Relaxed structures from a DFT study of an adatom of Se on the S face on free-standing monolayer WSSe (Janus 2H)

They can include metastable forms and reference structures, such as a clean host or a free molecule. Learned potentials proposed many of the starting structures, and made any amorphous part.

A slab (S36Se37W36, charge -1, net moment 1 μB), relaxed in HSE06:
109
Lattice="19.3317 0 0 -9.6658 16.7417 0 0 0 19" pbc="T T F"
Se 0.002 1.859 6.759
Se 3.214 1.861 6.829
Se 6.441 1.859 6.833
Se 9.666 1.859 6.834
Se 12.892 1.859 6.833
Se 16.118 1.862 6.829
Se -1.609 4.642 6.829
Se 1.607 4.644 6.828
Se 4.832 4.65 6.831
Se 8.054 4.65 6.832
Se 11.277 4.65 6.832
Se 14.499 4.651 6.831
Se -3.219 7.438 6.833
Se 0 7.433 6.835
Se 3.219 7.438 6.834
Se 6.443 7.44 6.832
Se 9.666 7.441 6.832
Se 12.888 7.44 6.832
Se -4.832 10.231 6.834
Se -1.61 10.23 6.836
Se 1.611 10.23 6.836
Se 4.832 10.231 6.834
Se 8.055 10.232 6.832
Se 11.277 10.232 6.832
Se -6.444 13.025 6.833
Se -3.222 13.022 6.836
Se 0 13.021 6.836
Se 3.223 13.022 6.836
Se 6.445 13.025 6.834
Se 9.666 13.022 6.831
Se -8.06 15.818 6.828
Se -4.839 15.815 6.834
Se -1.612 15.812 6.836
Se 1.612 15.812 6.836
Se 4.839 15.815 6.835
Se 8.059 15.818 6.828
W 3.216 0.003 8.525
W 6.441 0 8.528
W 9.666 0 8.528
W 12.891 0 8.528
W 16.116 0.004 8.525
W -0.001 0.051 8.518
W -1.562 2.762 8.52
W 1.567 2.766 8.518
W 4.835 2.796 8.526
W 8.054 2.789 8.526
W 11.278 2.789 8.526
W 14.496 2.797 8.527
W 0 5.573 8.525
W 3.227 5.578 8.526
W 6.443 5.58 8.525
W 9.666 5.58 8.525
W 12.888 5.581 8.525
W 16.102 5.58 8.527
W -4.831 8.37 8.526
W -1.609 8.368 8.528
W 1.609 8.368 8.528
W 4.831 8.37 8.526
W 8.055 8.371 8.525
W 11.277 8.371 8.525
W -6.443 11.163 8.526
W -3.222 11.161 8.528
W 0 11.161 8.529
W 3.222 11.161 8.528
W 6.444 11.163 8.526
W 9.666 11.162 8.525
W 8.06 13.948 8.526
W 11.273 13.947 8.526
W -4.834 13.954 8.527
W -1.611 13.951 8.529
W 1.611 13.951 8.529
W 4.834 13.954 8.528
S 3.209 1.867 10.046
S 16.122 1.868 10.047
S -1.611 4.636 10.046
S 1.61 4.636 10.047
S -8.067 15.819 10.046
S 8.067 15.819 10.047
S 0.001 1.86 10.093
S 6.441 1.861 10.053
S 9.666 1.86 10.053
S 12.891 1.861 10.054
S 4.834 4.651 10.053
S 8.054 4.65 10.051
S 11.277 4.65 10.051
S 14.497 4.651 10.053
S -3.221 7.438 10.054
S 0 7.432 10.053
S 3.221 7.437 10.053
S 6.443 7.44 10.051
S 9.666 7.441 10.051
S 12.888 7.441 10.051
S -4.833 10.231 10.053
S -1.611 10.23 10.054
S 1.611 10.229 10.054
S 4.833 10.231 10.053
S 8.055 10.232 10.051
S 11.277 10.232 10.051
S -6.446 13.024 10.053
S -3.223 13.022 10.054
S 0 13.021 10.055
S 3.223 13.022 10.054
S 6.446 13.024 10.053
S 9.666 13.02 10.053
S -4.84 15.816 10.053
S -1.612 15.812 10.054
S 1.613 15.812 10.054
S 4.841 15.816 10.053
Se 0.005 1.857 12.241

A slab (S36Se37W36, charge -2), relaxed in r2SCAN+rVV10:
109
Lattice="19.4011 0 0 -9.7005 16.8018 0 0 0 19" pbc="T T F"
Se 8.085 15.866 6.661
Se 0 1.841 6.827
Se 16.169 1.841 6.827
Se 3.237 1.867 6.82
Se 6.467 1.865 6.82
Se 9.701 1.865 6.82
Se 12.932 1.867 6.82
Se -1.616 4.646 6.826
Se 1.611 4.661 6.821
Se 4.851 4.666 6.82
Se 8.084 4.666 6.821
Se 11.318 4.666 6.82
Se 14.558 4.661 6.821
Se -3.232 7.463 6.827
Se -0.001 7.463 6.827
Se 3.233 7.467 6.824
Se 6.468 7.467 6.82
Se 9.701 7.467 6.82
Se 12.936 7.467 6.824
Se -4.852 10.27 6.827
Se -1.616 10.267 6.827
Se 1.62 10.27 6.827
Se 4.852 10.275 6.821
Se 8.085 10.265 6.82
Se 11.317 10.274 6.821
Se -6.483 13.077 6.826
Se -3.237 13.068 6.827
Se 0.005 13.068 6.827
Se 3.251 13.077 6.826
Se 6.488 13.081 6.827
Se 9.681 13.08 6.827
Se -8.106 15.88 6.828
Se -4.857 15.864 6.82
Se -1.616 15.866 6.824
Se 1.625 15.864 6.82
Se 4.873 15.88 6.828
W 3.247 0.015 8.522
W 12.921 0.015 8.522
W 1.638 2.801 8.522
W 4.852 2.8 8.518
W 8.084 2.798 8.517
W 11.317 2.8 8.518
W 14.531 2.802 8.522
W 17.785 2.783 8.522
W -3.229 5.592 8.523
W -0.003 5.592 8.523
W 3.229 5.599 8.519
W 6.467 5.6 8.517
W 9.702 5.6 8.517
W 12.94 5.599 8.519
W -4.849 8.4 8.522
W -1.616 8.4 8.523
W 1.617 8.4 8.522
W 4.849 8.404 8.519
W 8.084 8.399 8.518
W 11.32 8.404 8.519
W -6.47 11.207 8.522
W -3.233 11.2 8.523
W 0.001 11.2 8.523
W 3.238 11.207 8.522
W 6.476 11.183 8.522
W 9.694 11.183 8.522
W -4.857 14.001 8.522
W -1.616 14 8.522
W 1.625 14.001 8.522
W 4.864 14.009 8.521
W 11.305 14.008 8.521
W 8.084 14.131 8.515
W 6.585 16.734 8.516
W 9.585 16.734 8.516
W -3.236 16.797 8.519
W 0.004 16.796 8.519
S 0.005 1.836 10.038
S 16.163 1.836 10.038
S 6.468 1.864 10.047
S 9.7 1.864 10.047
S 4.85 4.667 10.047
S 8.084 4.666 10.046
S 11.319 4.668 10.047
S 3.234 7.467 10.049
S 6.466 7.467 10.047
S 9.702 7.467 10.047
S 12.935 7.467 10.049
S 6.495 13.078 10.038
S 9.674 13.078 10.038
S -8.107 15.886 10.037
S -1.616 15.867 10.049
S 4.875 15.887 10.037
S 3.241 1.87 10.052
S 12.927 1.87 10.053
S -1.616 4.648 10.052
S 1.615 4.663 10.054
S 14.553 4.664 10.055
S -3.232 7.463 10.051
S 0 7.463 10.051
S -4.852 10.269 10.051
S -1.616 10.267 10.053
S 1.62 10.269 10.051
S 4.852 10.27 10.054
S 8.084 10.26 10.052
S 11.317 10.27 10.054
S -6.481 13.075 10.052
S -3.236 13.068 10.051
S 0.004 13.068 10.051
S 3.249 13.076 10.052
S -4.852 15.867 10.055
S 1.62 15.867 10.055
S 8.085 15.865 10.168
Se 8.087 15.856 12.339

A slab (S36Se37W36, charge +1, net moment 1 μB), relaxed in rev-vdW-DF2:
109
Lattice="19.4273 0 0 -9.7137 16.8245 0 0 0 19" pbc="T T F"
Se -0.002 1.876 6.835
Se 3.239 1.883 6.83
Se 6.479 1.87 6.834
Se 9.717 1.87 6.837
Se 12.952 1.871 6.838
Se 16.189 1.871 6.84
Se -1.622 4.676 6.841
Se 1.617 4.675 6.845
Se 4.858 4.676 6.84
Se 8.096 4.675 6.837
Se 11.334 4.675 6.836
Se 14.57 4.674 6.839
Se -3.237 7.478 6.841
Se 0 7.477 6.843
Se 3.236 7.478 6.841
Se 6.475 7.477 6.838
Se 9.714 7.476 6.837
Se 12.952 7.477 6.838
Se -4.855 10.278 6.84
Se -1.62 10.282 6.843
Se 1.619 10.282 6.842
Se 4.855 10.28 6.84
Se 8.091 10.277 6.838
Se 11.333 10.281 6.84
Se -6.471 13.08 6.833
Se -3.237 13.084 6.844
Se 0.001 13.084 6.841
Se 3.236 13.085 6.84
Se 6.475 13.084 6.844
Se 9.705 13.076 6.827
Se -4.843 15.884 6.828
Se -1.615 15.889 6.84
Se 1.62 15.89 6.839
Se 4.853 15.889 6.839
Se 8.082 15.888 6.828
Se -8.095 15.89 6.871
W 3.281 0.023 8.545
W 19.386 0.011 8.55
W 11.323 13.978 8.548
W 6.477 0.003 8.553
W 9.715 0 8.555
W 12.951 0.002 8.555
W 16.188 -0.001 8.554
W -1.618 2.808 8.556
W 1.619 2.799 8.558
W 4.86 2.802 8.552
W 8.097 2.804 8.552
W 11.333 2.808 8.553
W 14.57 2.805 8.555
W -3.24 5.609 8.557
W -0.003 5.606 8.559
W 3.239 5.609 8.557
W 6.477 5.609 8.554
W 9.716 5.607 8.553
W 12.951 5.608 8.554
W -1.619 8.412 8.558
W 1.618 8.413 8.558
W 4.857 8.41 8.556
W 8.095 8.41 8.554
W 11.331 8.412 8.554
W 14.57 8.41 8.556
W -6.471 11.216 8.555
W -3.241 11.216 8.558
W 0 11.216 8.558
W 3.239 11.216 8.557
W 6.474 11.212 8.555
W 9.709 11.216 8.553
W -4.862 14.022 8.557
W -1.616 14.02 8.557
W 1.618 14.023 8.556
W 4.853 14.02 8.556
W 8.104 14.025 8.554
S -8.075 15.903 10.036
S -0.004 1.87 10.102
S 3.243 1.874 10.101
S 6.48 1.872 10.097
S 9.715 1.87 10.095
S 12.95 1.872 10.097
S 16.188 1.871 10.097
S -1.624 4.674 10.1
S 1.62 4.672 10.099
S 4.861 4.671 10.096
S 8.096 4.674 10.095
S 11.333 4.675 10.097
S 14.568 4.673 10.098
S -3.238 7.478 10.1
S 0 7.476 10.101
S 3.237 7.477 10.1
S 6.477 7.476 10.098
S 9.714 7.475 10.096
S 12.949 7.477 10.097
S -4.858 10.278 10.1
S -1.621 10.282 10.1
S 1.62 10.283 10.101
S 4.856 10.279 10.1
S 8.093 10.278 10.097
S 11.332 10.281 10.095
S -6.477 13.081 10.102
S -3.239 13.088 10.099
S 0.001 13.086 10.1
S 3.236 13.086 10.1
S 6.481 13.088 10.094
S 9.711 13.078 10.102
S -4.848 15.89 10.102
S -1.618 15.893 10.097
S 1.62 15.892 10.098
S 4.855 15.89 10.097
S 8.085 15.89 10.103
Se -8.06 15.913 12.173

A slab (S36Se37W36), relaxed in rev-vdW-DF2:
109
Lattice="19.4273 0 0 -9.7137 16.8245 0 0 0 19" pbc="T T F"
Se -0.002 1.883 6.83
Se 3.24 1.883 6.829
Se 6.476 1.869 6.847
Se 9.714 1.869 6.849
Se 12.951 1.869 6.849
Se 16.189 1.87 6.846
Se -1.62 4.678 6.847
Se 1.619 4.677 6.849
Se 4.858 4.678 6.847
Se 8.095 4.674 6.849
Se 11.333 4.673 6.849
Se 14.57 4.674 6.849
Se 9.713 7.477 6.849
Se 12.952 7.477 6.849
Se -4.853 10.278 6.847
Se 8.091 10.278 6.847
Se 11.333 10.282 6.847
Se -6.465 13.077 6.829
Se -3.235 13.084 6.849
Se 6.473 13.084 6.849
Se 9.703 13.077 6.829
Se -4.844 15.885 6.829
Se -1.614 15.888 6.847
Se 4.852 15.889 6.847
Se 8.082 15.886 6.829
Se -3.237 7.478 6.85
Se 0.001 7.479 6.851
Se 3.237 7.479 6.851
Se 6.475 7.478 6.851
Se -1.617 10.281 6.851
Se 1.619 10.282 6.853
Se 4.855 10.281 6.851
Se 0.001 13.084 6.851
Se 3.237 13.085 6.851
Se -8.094 15.89 6.86
Se 1.619 15.889 6.851
W 3.268 0.018 8.542
W 19.397 0.017 8.542
W 11.333 13.985 8.542
W 9.714 0.001 8.564
W 12.951 0.001 8.564
W -1.615 2.806 8.558
W 1.619 2.797 8.556
W 4.852 2.807 8.558
W 8.094 2.804 8.563
W 11.333 2.804 8.564
W 14.57 2.804 8.563
W -3.239 5.608 8.564
W -0.002 5.609 8.564
W 3.24 5.609 8.564
W 6.477 5.608 8.564
W 9.714 5.608 8.564
W 12.952 5.608 8.564
W -4.857 8.412 8.564
W -1.619 8.413 8.567
W 1.619 8.412 8.568
W 4.857 8.413 8.567
W 8.095 8.412 8.564
W 11.333 8.412 8.563
W -6.471 11.219 8.558
W -3.238 11.215 8.564
W 0 11.217 8.568
W 3.238 11.217 8.568
W 6.476 11.215 8.564
W 9.709 11.219 8.558
W -4.863 14.024 8.556
W -1.618 14.021 8.564
W 1.619 14.02 8.567
W 4.856 14.022 8.564
W 8.101 14.024 8.556
W -3.238 16.819 8.558
W 6.476 16.82 8.558
S -8.094 15.89 10.047
S -0.001 1.865 10.1
S 3.239 1.865 10.099
S 6.472 1.868 10.1
S 9.713 1.87 10.105
S 12.952 1.87 10.105
S 16.192 1.868 10.1
S -1.619 4.672 10.104
S 1.619 4.667 10.101
S 4.857 4.672 10.104
S 8.095 4.672 10.105
S 11.333 4.673 10.106
S 14.57 4.672 10.105
S -3.239 7.477 10.106
S 0 7.476 10.108
S 3.238 7.476 10.108
S 6.477 7.477 10.107
S 9.715 7.478 10.105
S 12.951 7.478 10.105
S -4.858 10.282 10.104
S -1.62 10.282 10.108
S 1.619 10.282 10.109
S 4.858 10.282 10.108
S 8.096 10.282 10.105
S 11.333 10.286 10.1
S -6.48 13.087 10.1
S -3.244 13.089 10.101
S -0.001 13.086 10.108
S 3.239 13.087 10.108
S 6.482 13.089 10.101
S 9.718 13.087 10.099
S -4.86 15.893 10.1
S -1.62 15.891 10.104
S 1.619 15.891 10.107
S 4.858 15.891 10.104
S 8.098 15.893 10.1
Se -8.095 15.892 12.171

A slab (S36Se37W36, charge -1, net moment 1 μB), relaxed in rev-vdW-DF2:
109
Lattice="19.4273 0 0 -9.7137 16.8245 0 0 0 19" pbc="T T F"
Se 0.001 1.869 6.743
Se 3.234 1.869 6.799
Se 6.474 1.867 6.81
Se 9.714 1.869 6.811
Se 12.954 1.868 6.809
Se 16.194 1.869 6.799
Se -1.617 4.67 6.799
Se 1.616 4.671 6.798
Se 4.856 4.673 6.808
Se 8.094 4.674 6.808
Se 11.333 4.674 6.808
Se 14.571 4.673 6.808
Se -3.235 7.477 6.81
Se 0 7.472 6.811
Se 3.235 7.476 6.81
Se 6.476 7.476 6.808
Se 9.714 7.478 6.808
Se 12.951 7.477 6.808
Se -4.856 10.282 6.811
Se -1.619 10.282 6.812
Se 1.619 10.282 6.812
Se 4.856 10.282 6.811
Se 8.096 10.282 6.808
Se 11.331 10.282 6.808
Se -6.475 13.089 6.81
Se -3.238 13.086 6.812
Se 0 13.086 6.811
Se 3.238 13.086 6.812
Se 6.476 13.089 6.81
Se 9.714 13.088 6.808
Se -8.096 15.894 6.799
Se -4.862 15.893 6.811
Se -1.619 15.89 6.812
Se 1.619 15.89 6.811
Se 4.862 15.893 6.811
Se 8.096 15.894 6.798
W 0 0.036 8.51
W 3.23 0.005 8.521
W 6.473 -0.001 8.526
W 9.714 0 8.526
W 12.954 -0.001 8.525
W 16.197 0.005 8.52
W -1.585 2.785 8.51
W 1.587 2.786 8.51
W 4.858 2.807 8.523
W 8.094 2.804 8.524
W 11.333 2.803 8.524
W 14.569 2.808 8.523
W 0 5.599 8.52
W 3.241 5.607 8.523
W 6.475 5.608 8.523
W 9.713 5.609 8.523
W 12.952 5.608 8.523
W 16.186 5.607 8.523
W -4.856 8.412 8.524
W -1.617 8.41 8.526
W 1.617 8.41 8.526
W 4.856 8.412 8.524
W 8.095 8.412 8.523
W 11.332 8.412 8.523
W -6.476 11.217 8.525
W -3.238 11.217 8.526
W 0 11.217 8.527
W 3.238 11.217 8.526
W 6.476 11.217 8.525
W 9.714 11.217 8.523
W -4.858 14.023 8.526
W -1.618 14.02 8.527
W 1.618 14.02 8.527
W 4.858 14.023 8.526
W 8.097 14.019 8.524
W 11.331 14.019 8.524
S 0.001 1.869 10.084
S 3.225 1.877 10.059
S 6.473 1.87 10.066
S 9.714 1.87 10.066
S 12.955 1.87 10.066
S 16.202 1.877 10.058
S -1.619 4.659 10.059
S 1.618 4.659 10.06
S 4.856 4.673 10.065
S 8.094 4.674 10.065
S 11.333 4.674 10.064
S 14.57 4.673 10.065
S -3.237 7.475 10.067
S 0 7.467 10.065
S 3.237 7.474 10.066
S 6.476 7.477 10.065
S 9.714 7.478 10.065
S 12.951 7.477 10.065
S -4.857 10.282 10.066
S -1.619 10.281 10.068
S 1.619 10.281 10.068
S 4.857 10.282 10.066
S 8.095 10.282 10.065
S 11.332 10.282 10.065
S -6.478 13.088 10.067
S -3.239 13.087 10.068
S 0 13.086 10.069
S 3.239 13.087 10.068
S 6.478 13.089 10.066
S 9.714 13.087 10.065
S -8.107 15.898 10.06
S -4.866 15.895 10.065
S -1.62 15.89 10.068
S 1.62 15.89 10.067
S 4.866 15.895 10.065
S 8.106 15.898 10.06
Se 0.004 1.867 12.257
